Relaxed crystal structures

BiNbO4 (P-1), relaxed in HSE06:
{"group": "P-1", "cell": {"a": 5.529, "b": 7.646, "c": 8.022, "alpha": 78.02, "beta": 89.69, "gamma": 92.81}, "sites": [["Bi", "2i", 0.2168, 0.1632, 0.1311], ["Bi", "2i", 0.2662, 0.1219, 0.6323], ["Nb", "2i", 0.2541, 0.6725, 0.1776], ["Nb", "2i", 0.2773, 0.6561, 0.6778], ["O", "2i", 0.0381, 0.8435, 0.6523], ["O", "2i", 0.0616, 0.4564, 0.7195], ["O", "2i", 0.0586, 0.8923, 0.1791], ["O", "2i", 0.2031, 0.6708, 0.9549], ["O", "2i", 0.3396, 0.6807, 0.4507], ["O", "2i", 0.4223, 0.4484, 0.23], ["O", "2i", 0.4617, 0.1732, 0.8565], ["O", "2i", 0.4972, 0.1044, 0.3199]]}

TmNbO4 (C2/c), relaxed in HSE06:
{"group": "C2/c", "cell": {"a": 6.985, "b": 10.832, "c": 5.038, "beta": 131.85}, "sites": [["Tm", "4e", 0, 0.1285, 0.25], ["Nb", "4e", 0, 0.608, 0.25], ["O", "8f", 0.1622, 0.2893, 0.6613], ["O", "8f", 0.2512, 0.0323, 0.7936]]}

LaSbO4 (Pbcn), relaxed in HSE06:
{"group": "Pbcn", "cell": {"a": 5.425, "b": 12.942, "c": 5.134}, "sites": [["La", "4c", 0, 0.1658, 0.25], ["Sb", "4c", 0, 0.4317, 0.25], ["O", "8d", 0.2013, 0.4568, 0.5672], ["O", "8d", 0.2125, 0.3245, 0.1146]]}

NdTaO4 (P21/c), relaxed in HSE06:
{"group": "P2_1/c", "cell": {"a": 7.632, "b": 5.478, "c": 7.708, "beta": 99.98}, "sites": [["Nd", "4e", 0.1512, 0.2218, 0.3976], ["Ta", "4e", 0.3349, 0.7323, 0.193], ["O", "4e", 0.1175, 0.5156, 0.1701], ["O", "4e", 0.1709, 0.5076, 0.6297], ["O", "4e", 0.332, 0.65, 0.9435], ["O", "4e", 0.442, 0.0903, 0.7978]]}

KTcO4 (I41/a), relaxed in HSE06:
{"group": "I4_1/a", "origin": 2, "cell": {"a": 5.736, "c": 12.903}, "sites": [["K", "4a", 0, 0.25, 0.125], ["Tc", "4b", 0, 0.25, 0.625], ["O", "16f", 0.1109, 0.0331, 0.7]]}
